Relaxed structures from a DFT study of a free-standing 0.92 nm diameter [2-1-10] nanowire of TaN (P-6m2); 18 atoms per repeat

They can include metastable forms, forms that only their symmetry keeps from distorting, and reference structures, such as a clean host or a free molecule. Many lattices were held, and may come from another functional.

A wire (9 N and 9 Ta atoms), relaxed in PBEsol:
18
Lattice="2.9372 0 0 0 20.2 0 0 -10.1 17.4937" pbc="T F F"
N 0 6.224 5.845
N 0 3.345 5.904
Ta 1.469 4.808 6.416
Ta 1.469 1.972 6.529
Ta 1.469 7.637 6.495
N 1.469 8.803 8.025
N 1.469 0.842 8.08
N 1.469 6.219 8.134
N 1.469 3.432 8.169
Ta 0 4.829 8.992
Ta 0 7.738 9.01
Ta 0 1.924 9.06
N 0 3.443 10.633
N 0 6.203 10.649
N 0 8.844 10.984
Ta 1.469 4.805 11.485
Ta 1.469 7.708 11.468
Ta 1.469 2.122 11.565

A wire (9 N and 9 Ta atoms), relaxed in r2SCAN:
18
Lattice="2.9372 0 0 0 20.2 0 0 -10.1 17.4937" pbc="T F F"
N 0 6.224 5.816
N 0 3.34 5.878
Ta 1.469 4.807 6.402
Ta 1.469 1.951 6.513
Ta 1.469 7.661 6.481
N 1.468 8.821 8.007
N 1.469 0.828 8.061
N 1.469 6.232 8.14
N 1.469 3.426 8.167
Ta 0 4.826 8.999
Ta 0 7.752 9.014
Ta 0 1.897 9.072
N 0 3.43 10.639
N 0 6.209 10.676
N 0 8.866 11.003
Ta 1.469 4.791 11.507
Ta 1.468 7.732 11.475
Ta 1.469 2.107 11.593

A wire (9 N and 9 Ta atoms, net moment 2 μB), relaxed in r2SCAN:
18
Lattice="2.9372 0 0 0 20.2 0 0 -10.1 17.4937" pbc="T F F"
N 0 6.223 5.819
N 0 3.341 5.868
Ta 1.469 4.804 6.421
Ta 1.469 1.952 6.491
Ta 1.469 7.646 6.464
N 1.469 0.842 8.047
N 1.468 8.809 8
N 1.469 6.23 8.148
N 1.469 3.427 8.18
Ta 0 4.828 9.005
Ta 0 7.748 9.011
Ta 0 1.911 9.067
N 0 3.434 10.653
N 0 6.208 10.683
N 2.937 8.871 11.002
Ta 1.469 4.799 11.51
Ta 1.468 7.741 11.48
Ta 1.469 2.085 11.594
